Relaxed surfaces of Ba3Ca4Au4 (Immm)

Miller indices refer to the conventional cell with roughly a = 4.5 Å, b = 9.5 Å, c = 17.5 Å. A slab's termination, or an adsorbate's site, needn't be the most stable one. Unless it was free, the lattice is the bulk crystal's, which may come from another functional.

A (011) slab with O added as an adsorbate (8 Au, 6 Ba, 8 Ca and 1 O atoms), relaxed in RPBE with the first 12 atoms held:
23
Lattice="8.9953 0 0 2.2488 10.1753 0 0 0 22.5378" pbc="T T F"
Ba 4.498 0.896 6.692
Ba 8.995 0.896 6.692
Ca 2.249 6.567 6.859
Ca 6.746 6.567 6.859
Au 2.249 3.356 7.805
Au 6.746 3.356 7.805
Au 4.498 8.609 7.948
Au 8.995 8.609 7.948
Ca 2.249 1.05 9.983
Ca 6.746 1.05 9.983
Ba 4.498 4.68 10.019
Ba 8.995 4.68 10.019
Ca 6.764 8.301 10.019
Ca 2.234 8.369 10.038
Au 4.49 0.437 12.016
Au 9.004 0.782 12.016
O 4.481 3.679 12.337
Au 2.068 6.291 12.273
Au 6.946 6.274 12.316
Ca 2.629 3.042 13.095
Ca 6.348 3.074 13.085
Ba 4.483 8.522 13.326
Ba 9.033 8.697 13.422

A (011) slab with OH added as an adsorbate (8 Au, 6 Ba, 8 Ca, 1 H and 1 O atoms), relaxed in RPBE with the first 12 atoms held:
24
Lattice="8.9953 0 0 2.2488 10.1753 0 0 0 22.5378" pbc="T T F"
Ba 4.498 0.896 6.692
Ba 8.995 0.896 6.692
Ca 2.249 6.567 6.859
Ca 6.746 6.567 6.859
Au 2.249 3.356 7.805
Au 6.746 3.356 7.805
Au 4.498 8.609 7.948
Au 8.995 8.609 7.948
Ca 2.249 1.05 9.983
Ca 6.746 1.05 9.983
Ba 4.498 4.68 10.019
Ba 8.995 4.68 10.019
Ca 2.249 8.278 10.018
Ca 6.745 8.324 10.034
Au 8.997 0.531 11.988
Au 4.493 0.673 12.085
Au 2.24 6.035 12.218
Au 6.741 6.057 12.195
Ca 1.898 2.802 13.346
Ca 7.097 2.818 13.342
Ba 4.504 8.448 13.327
Ba 8.982 8.469 13.312
O 8.996 3.36 14.404
H 8.998 4.256 14.786

A (011) slab with OH added as an adsorbate (8 Au, 6 Ba, 8 Ca, 1 H and 1 O atoms), relaxed in RPBE with the first 12 atoms held:
24
Lattice="8.9953 0 0 2.2488 10.1753 0 0 0 22.5378" pbc="T T F"
Ba 4.498 0.896 6.692
Ba 8.995 0.896 6.692
Ca 2.249 6.567 6.859
Ca 6.746 6.567 6.859
Au 2.249 3.356 7.805
Au 6.746 3.356 7.805
Au 4.498 8.609 7.948
Au 8.995 8.609 7.948
Ca 2.249 1.05 9.983
Ca 6.746 1.05 9.983
Ba 4.498 4.68 10.019
Ba 8.995 4.68 10.019
Ca 2.268 8.314 10.062
Ca 6.725 8.304 10.064
Au 4.561 0.689 12
Au 8.928 0.707 12.002
Au 6.752 5.998 12.234
Au 2.242 6.132 12.238
Ca 6.747 2.78 13.142
Ba 8.988 8.462 13.312
Ca 2.255 2.254 13.556
Ba 4.49 8.585 13.571
O 2.251 0.569 14.993
H 2.185 0.659 15.955

A (011) slab with O2H added as an adsorbate (8 Au, 6 Ba, 8 Ca, 1 H and 2 O atoms), relaxed in RPBE with the first 12 atoms held:
25
Lattice="8.9953 0 0 2.2488 10.1753 0 0 0 22.5378" pbc="T T F"
Ba 4.498 0.896 6.692
Ba 8.995 0.896 6.692
Ca 2.249 6.567 6.859
Ca 6.746 6.567 6.859
Au 2.249 3.356 7.805
Au 6.746 3.356 7.805
Au 4.498 8.609 7.948
Au 8.995 8.609 7.948
Ca 2.249 1.05 9.983
Ca 6.746 1.05 9.983
Ba 4.498 4.68 10.019
Ba 8.995 4.68 10.019
Ca 2.226 8.273 10.044
Ca 6.772 8.377 10.076
Au 9.057 0.432 11.914
Au 4.428 0.901 11.961
O 8.976 3.634 12.325
Au 2.424 6.231 12.315
Au 6.654 6.321 12.302
Ca 1.863 3.066 13.043
Ca 7.118 3.019 13.227
Ba 4.523 8.604 13.356
Ba 8.933 9.332 13.779
O 6.964 1.441 14.879
H 6.712 1.646 15.794

A (011) slab with O2H added as an adsorbate (8 Au, 6 Ba, 8 Ca, 1 H and 2 O atoms), relaxed in RPBE with the first 12 atoms held:
25
Lattice="8.9953 0 0 2.2488 10.1753 0 0 0 22.5378" pbc="T T F"
Ba 4.498 0.896 6.692
Ba 8.995 0.896 6.692
Ca 2.249 6.567 6.859
Ca 6.746 6.567 6.859
Au 2.249 3.356 7.805
Au 6.746 3.356 7.805
Au 4.498 8.609 7.948
Au 8.995 8.609 7.948
Ca 2.249 1.05 9.983
Ca 6.746 1.05 9.983
Ba 4.498 4.68 10.019
Ba 8.995 4.68 10.019
Ca 2.263 8.307 10.071
Ca 6.721 8.32 10.068
Au 8.928 0.705 12.02
Au 4.576 0.787 11.997
Au 6.758 6.002 12.232
Au 2.206 6.084 12.259
Ca 6.761 2.796 13.158
Ba 8.964 8.477 13.33
Ca 2.218 2.378 13.479
Ba 4.475 8.581 13.622
H 4.264 0.501 14.551
O 2.308 0.612 14.874
O 3.693 0.094 15.267

A (011) slab with O2H added as an adsorbate (8 Au, 6 Ba, 8 Ca, 1 H and 2 O atoms), relaxed in RPBE with the first 12 atoms held:
25
Lattice="8.9953 0 0 2.2488 10.1753 0 0 0 22.5378" pbc="T T F"
Ba 4.498 0.896 6.692
Ba 8.995 0.896 6.692
Ca 2.249 6.567 6.859
Ca 6.746 6.567 6.859
Au 2.249 3.356 7.805
Au 6.746 3.356 7.805
Au 4.498 8.609 7.948
Au 8.995 8.609 7.948
Ca 2.249 1.05 9.983
Ca 6.746 1.05 9.983
Ba 4.498 4.68 10.019
Ba 8.995 4.68 10.019
Ca 2.265 8.308 10.064
Ca 6.727 8.303 10.063
Au 4.569 0.716 12.003
Au 8.915 0.682 12.009
Au 6.745 5.995 12.235
Au 2.254 6.086 12.262
Ca 6.726 2.796 13.151
Ba 8.981 8.463 13.316
Ca 2.34 2.508 13.516
Ba 4.477 8.699 13.547
H 0.324 1.103 14.647
O 2.274 0.744 14.862
O 1.008 1.505 15.258

A (121) slab (16 Au, 12 Ba and 16 Ca atoms), relaxed in r2SCAN+rVV10:
44
Lattice="10.1679 0 0 -3.9903 11.1834 0 0 0 27.0614" pbc="T T F"
Ca 2.25 10.024 7.806
Ba 1.699 6.33 8.533
Ca -2.464 7.644 8.475
Au 6.779 1.608 8.663
Ca -1.292 3.805 8.838
Ba 5.04 4.565 8.943
Au 4.53 8.123 8.888
Ba 9.896 0.007 8.975
Au 1.676 2.973 9.039
Au -0.122 9.006 9.607
Ca 3.948 0.935 9.709
Au 7.358 4.73 11.294
Ca 7.218 1.76 11.458
Au 2.607 5.758 11.617
Ca -0.509 6.64 11.598
Ba 2.415 9.234 11.65
Ba 5.641 7.572 11.936
Ba 1.033 2.699 12.141
Ca -1.662 10.025 12.06
Au 5.451 10.967 12.254
Au 4.487 0.847 12.825
Ca 4.779 3.901 12.843
Ca 8.163 4.655 14.219
Au -1.713 7.709 14.236
Au 3.5 8.771 14.808
Ba 1.74 5.856 14.921
Ca 0.445 9.713 15.001
Ba 7.301 0.983 15.126
Au 0.167 2.798 15.444
Ba -3.632 10.505 15.412
Ca 3.283 1.915 15.464
Ca 5.724 6.795 15.604
Au 5.584 3.826 15.767
Ca -1.175 7.62 17.353
Au -1.095 10.733 17.454
Au 1.098 5.583 18.023
Ba 7.902 3.99 18.119
Ba 3.045 8.548 18.087
Au 8.412 0.432 18.173
Ca 4.066 4.751 18.223
Au 6.163 6.948 18.399
Ba 1.075 2.225 18.528
Ca 5.238 0.911 18.586
Ca -3.466 9.715 19.255

A (121) slab (24 Au, 18 Ba and 24 Ca atoms), relaxed in r2SCAN+rVV10:
66
Lattice="10.1679 0 0 -3.9903 11.1834 0 0 0 33.3271" pbc="T T F"
Ca 2.267 9.882 7.78
Au 6.812 1.502 8.55
Ca -1.254 3.699 8.635
Ba 5.062 4.48 8.826
Ba 1.704 6.234 8.761
Ca -2.468 7.434 8.843
Au 1.704 2.858 8.898
Ba 5.939 11.065 8.912
Au 4.532 8.023 9.032
Ca 3.994 0.877 9.658
Au -0.083 8.967 9.686
Au 7.468 4.879 11.087
Ca 7.286 1.857 11.31
Ba 2.521 9.306 11.638
Au 2.601 5.798 11.827
Ca -0.406 6.728 11.823
Ba 1.018 2.775 11.997
Ca -1.681 10.069 12.062
Ba 5.613 7.521 12.196
Au 5.479 11.018 12.207
Au 4.599 0.803 12.724
Ca 4.802 3.853 12.78
Ca 8.086 4.65 14.133
Au -1.822 7.697 14.346
Ba 7.364 0.916 14.91
Au 3.524 8.651 14.892
Ca 0.483 9.597 14.931
Ba 1.84 5.679 15.117
Ca 3.237 1.781 15.23
Au 0.169 2.715 15.257
Ba -3.631 10.416 15.42
Au 5.508 3.689 15.812
Ca 5.755 6.714 15.992
Ca -1.132 7.545 17.335
Au -0.885 10.57 17.516
Ba 8.254 3.843 17.908
Au 8.445 0.36 18.07
Ca 5.377 1.295 18.097
Ba 2.783 8.58 18.21
Ba 1.249 2.159 18.417
Ca 4.139 4.662 18.396
Au 1.099 5.608 18.435
Au 6.445 6.562 18.981
Ca 6.705 9.608 19.194
Ca -0.179 10.406 20.547
Au 4.014 2.272 20.603
Au -0.856 3.24 21.12
Ba -0.991 6.738 21.131
Ba 7.595 0.3 21.33
Ca 6.304 4.19 21.265
Ca 5.029 7.531 21.504
Au 2.022 8.461 21.5
Ba 2.102 4.953 21.689
Ca 1.327 1.218 22.017
Au -2.845 9.379 22.24
Au 4.705 5.292 23.641
Ca 4.619 2.198 23.669
Au 0.091 6.236 24.295
Au 6.909 0.217 24.429
Ba 8.852 3.194 24.415
Ca 7.091 6.825 24.484
Ba -0.439 9.779 24.501
Ba 2.919 8.025 24.566
Ca 5.877 10.559 24.692
Au 1.801 1.573 24.778
Ca 2.356 4.377 25.547

A (001) slab (24 Au, 18 Ba and 24 Ca atoms), relaxed in r2SCAN+rVV10 with the first 20 atoms held:
66
Lattice="4.3361 0 0 0 18.7641 0 0 0 42.0701" pbc="T T F"
Ca 2.168 1.768 17.905
Ca 2.168 7.614 17.905
Ca 2.168 11.15 17.905
Ca 2.168 16.996 17.905
Au 0 0 19.139
Au 0 9.382 19.139
Au 2.168 4.691 19.328
Au 2.168 14.073 19.328
Ca 0 2.923 20.561
Ca 0 6.459 20.561
Ca 0 12.305 20.561
Ca 0 15.841 20.561
Ba 2.168 0 21.81
Ba 2.168 9.382 21.81
Au 0 2.067 23.612
Ba 2.168 4.691 23.612
Au 0 7.315 23.612
Au 0 11.449 23.612
Ba 2.168 14.073 23.612
Au 0 16.697 23.612
Ba 2.168 0.002 7.961
Ca 0 3.411 9.028
Ca 0 15.353 9.025
Ca 0 7.057 9.255
Ca 0 11.709 9.255
Au 0 0.006 10.349
Au 2.168 5.009 10.387
Au 2.168 13.759 10.387
Au 0 9.384 11.22
Ca 2.168 1.813 11.581
Ca 2.168 16.959 11.577
Ca 2.168 7.583 12.04
Ca 2.168 11.187 12.041
Ba 0 4.635 13.015
Ba 0 14.137 13.016
Ba 0 0.003 14.757
Au 2.168 2.598 14.782
Au 2.168 16.172 14.78
Ba 0 9.382 14.908
Au 2.168 6.697 14.95
Au 2.168 12.071 14.951
Ba 0 4.66 16.641
Ba 0 14.105 16.644
Ba 2.168 9.468 25.43
Ba 2.168 18.677 25.428
Ca 0 2.88 26.575
Ca 0 6.498 26.573
Ca 0 12.368 26.763
Ca 0 15.781 26.765
Au 2.168 4.69 27.658
Au 0 9.423 28.076
Au 2.168 14.075 28.121
Au 0 18.724 28.08
Ca 2.168 1.741 29.238
Ca 2.168 7.641 29.236
Ca 2.168 11.193 29.349
Ca 2.168 16.955 29.352
Ba 0 4.691 30.337
Ba 0 14.074 31.251
Au 2.168 2.86 32.112
Au 2.168 6.524 32.11
Au 2.168 11.661 32.195
Au 2.168 16.486 32.198
Ba 0 0.281 32.412
Ba 0 9.103 32.41
Ba 0 4.693 34.035

A (101) slab (24 Au, 18 Ba and 24 Ca atoms), relaxed in r2SCAN+rVV10:
66
Lattice="10.1679 0 0 -1.511 16.6478 0 0 0 28.4271" pbc="T T F"
Ba -0.899 16.358 7.983
Ba 2.419 4.096 8.223
Ba 7.468 12.049 8.416
Ca 8.132 3.174 9.005
Ca 4.763 16.435 8.952
Ca 2.124 11.735 9.102
Au 8.175 6.247 9.17
Ca 0.447 8.179 9.24
Au 2.089 14.828 9.173
Au 7.17 14.734 10.014
Au 0.736 2.298 10.071
Au 5.038 10.98 10.215
Au 2.598 6.247 10.458
Ca 5.623 5.403 10.622
Ca 7.2 8.734 10.58
Ca 3.201 0.608 10.774
Au -0.272 10.741 10.828
Ca -0.154 13.974 10.899
Au 5.956 2.182 11.031
Ba -0.39 5.312 11.688
Ba 4.064 13.867 11.666
Ba 9.102 0.554 12.048
Ba 3.398 8.886 12.038
Ba 7.171 12.125 12.573
Ba 2.771 3.753 12.662
Au 6.999 6.87 13.022
Au 1.279 15.32 13.216
Ca -0.518 8.831 13.259
Ca 1.14 11.929 13.436
Ca 6.962 3.643 13.52
Ca 5.377 0.549 13.572
Au 1.746 6.734 14.095
Au 4.161 11.409 14.178
Au 6.051 15.005 14.249
Au -0.191 3.033 14.333
Ca 4.76 6.123 14.907
Ca 6.346 9.218 14.856
Ca -1.096 14.485 14.991
Ca 2.073 0.935 15.168
Au 8.933 11.094 15.211
Au 4.724 2.896 15.405
Ba 8.952 6.014 15.765
Ba 3.04 14.289 15.854
Ba 8.325 0.88 16.39
Ba 2.621 9.212 16.379
Ba 1.944 4.454 16.739
Ba 6.148 12.547 16.761
Au 5.767 7.584 17.397
Ca 0.197 12.44 17.528
Au 0.316 15.673 17.599
Ca 8.522 9.158 17.653
Ca 4.523 1.032 17.847
Ca 6.1 4.364 17.805
Au 9.125 3.519 17.969
Au 5.174 15.434 18.212
Au 0.819 7.468 18.356
Au 3.042 11.68 18.413
Ca 1.107 1.588 19.187
Au 3.548 3.519 19.258
Au 8.123 11.586 19.254
Ca 8.088 14.679 19.325
Ca 3.591 6.592 19.422
Ca 5.448 9.979 19.475
Ba 2.744 14.366 20.012
Ba 9.303 5.67 20.204
Ba 0.943 10.056 20.445

A (125) slab (20 Au, 15 Ba and 20 Ca atoms), relaxed in r2SCAN+rVV10 with the first 17 atoms held:
55
Lattice="11.8739 0 0 -1.0439 12.7335 0 0 0 27.5127" pbc="T T F"
Au 7.908 8.534 11.926
Ca 10.177 3.613 11.995
Ba 11.065 7.317 12.544
Ba 4.224 4.776 12.612
Au 7.381 3.558 13.231
Ca 5.112 8.479 13.162
Au 0.891 4.456 13.617
Ca 5.177 1.224 13.742
Ca 8.78 0.894 13.771
Ba 1.042 1.059 13.756
Au 0.149 10.395 13.896
Au 5.532 11.293 14.282
Ca 7.802 6.372 14.351
Ba 8.69 10.075 14.9
Ba 1.849 7.534 14.968
Ca 2.737 11.238 15.518
Au 5.006 6.317 15.587
Ba 8.037 12.017 7.874
Ca 9.725 3.403 8.431
Au 10.946 10.646 8.898
Ca 0.651 8.142 8.971
Au 4.907 11.428 9.049
Ba 4.851 8.127 9.098
Ca 8.993 8.365 9.107
Ca 0.624 0.826 9.533
Au 5.02 4.918 9.49
Au 10.459 5.829 9.821
Ba 6.085 1.88 9.956
Ba 1.667 4.576 10.049
Au 9.598 0.897 10.677
Ca 7.553 5.636 10.832
Ba 2.32 11.007 11.271
Au 3.106 1.691 11.366
Au 2.551 7.632 11.414
Ca 6.524 11.207 11.419
Ca 10.029 10.969 11.544
Ca 2.885 3.882 15.969
Au 10.852 0.427 16.147
Ca 6.389 3.644 16.094
Au 10.363 7.219 16.099
Ba 10.594 3.844 16.241
Ca 5.361 9.215 16.681
Au 4.359 1.221 16.836
Ba -0.627 10.275 17.464
Ba 7.873 0.238 17.557
Au 2.455 9.022 17.691
Ca 1.46 1.292 17.98
Au 7.894 9.933 18.023
Ca 3.921 6.486 18.406
Ba 8.063 6.724 18.414
Au 8.006 3.423 18.463
Ca 0.389 6.709 18.541
Au 1.967 4.206 18.615
Ca 3.189 11.448 19.082
Ba 4.877 2.834 19.639

A (105) slab (32 Au, 24 Ba and 32 Ca atoms), relaxed in r2SCAN+rVV10:
88
Lattice="14.7037 0 0 5.9865 17.7835 0 0 0 26.699" pbc="T T F"
Ba 0.081 0.021 8.271
Ca 4.2 0.474 8.731
Ba 15.284 15.015 8.711
Au 8.876 6.952 8.816
Ca 9.099 14.7 8.834
Ca 5.865 6.13 8.893
Au 11.991 15.795 8.863
Ba 12.138 5.61 8.98
Ca 7.254 9.593 8.96
Ba 5.245 13.248 9.123
Ba 2.373 4.009 9.272
Ca 10.75 9.316 9.49
Au 16.904 12.149 9.534
Ca 12.016 12.807 9.593
Au 18.353 15.967 9.599
Au 14.066 2.902 9.727
Ca 8.595 3.99 9.698
Au 15.274 6.717 9.68
Ca 7.493 0.556 9.88
Au 5.724 3.051 9.901
Au 9.193 11.794 10.224
Ba 11.509 1.107 10.729
Ba 14.742 9.864 10.697
Au 8.468 16.95 10.904
Au 5.716 8.037 11.171
Ca 3.869 10.431 11.361
Ca 2.807 7.04 11.62
Ca 5.653 16.099 11.751
Ca 0.861 1.602 11.928
Au 10.792 4.122 11.914
Ba 8.836 7.065 11.932
Au 12.18 7.956 11.857
Au 13.831 12.907 12.047
Ba 11.724 15.744 11.97
Au 15.139 16.893 12.003
Ba 16.941 14.064 12.072
Ca 4.389 1.596 12.182
Ba 14.077 5.172 12.208
Ca 8.414 13.91 12.216
Ca 5.579 4.903 12.281
Ca 7.33 10.582 12.309
Au 5.501 13.009 12.503
Au 2.678 4.039 12.934
Ba 11.224 11.052 13.119
Ba 8.389 2.144 13.58
Au 16.936 9.157 13.765
Au 14.113 0.187 14.196
Ca 12.283 2.614 14.39
Ca 14.034 8.293 14.418
Ba 5.536 8.024 14.491
Ca 15.224 11.6 14.517
Ca 17.186 17.07 14.483
Ba 8.658 16.916 14.627
Au 5.782 0.29 14.652
Au 10.461 14.087 14.696
Ba 13.876 15.236 14.729
Au 7.433 5.241 14.842
Ba 10.777 6.131 14.767
Au 8.822 9.074 14.785
Ca 4.048 11.595 14.771
Ca 5.244 14.881 14.948
Ca 2.102 6.156 15.079
Ca 1.041 2.765 15.338
Au 13.897 5.159 15.528
Au 17.132 14.03 15.795
Ba 4.871 3.332 16.002
Ba 8.104 12.089 15.97
Au 10.42 1.403 16.475
Au 13.889 10.146 16.798
Ca 12.12 12.64 16.819
Au 4.339 6.479 17.019
Ca 11.019 9.206 17.001
Au 5.547 10.295 16.972
Ca 7.597 0.39 17.106
Au 7.247 15.013 17.1
Au 2.709 1.047 17.165
Ca 8.864 3.881 17.209
Ba 17.24 9.187 17.427
Ba 20.354 17.732 17.576
Ca 12.359 3.604 17.739
Ba 7.475 7.586 17.719
Ca 13.748 7.066 17.806
Au 13.609 15.185 17.836
Au 10.737 6.244 17.883
Ca 16.5 16.28 17.865
Ca 15.414 12.722 17.968
Ba 10.316 15.965 17.988
Ba 4.828 13.175 18.428
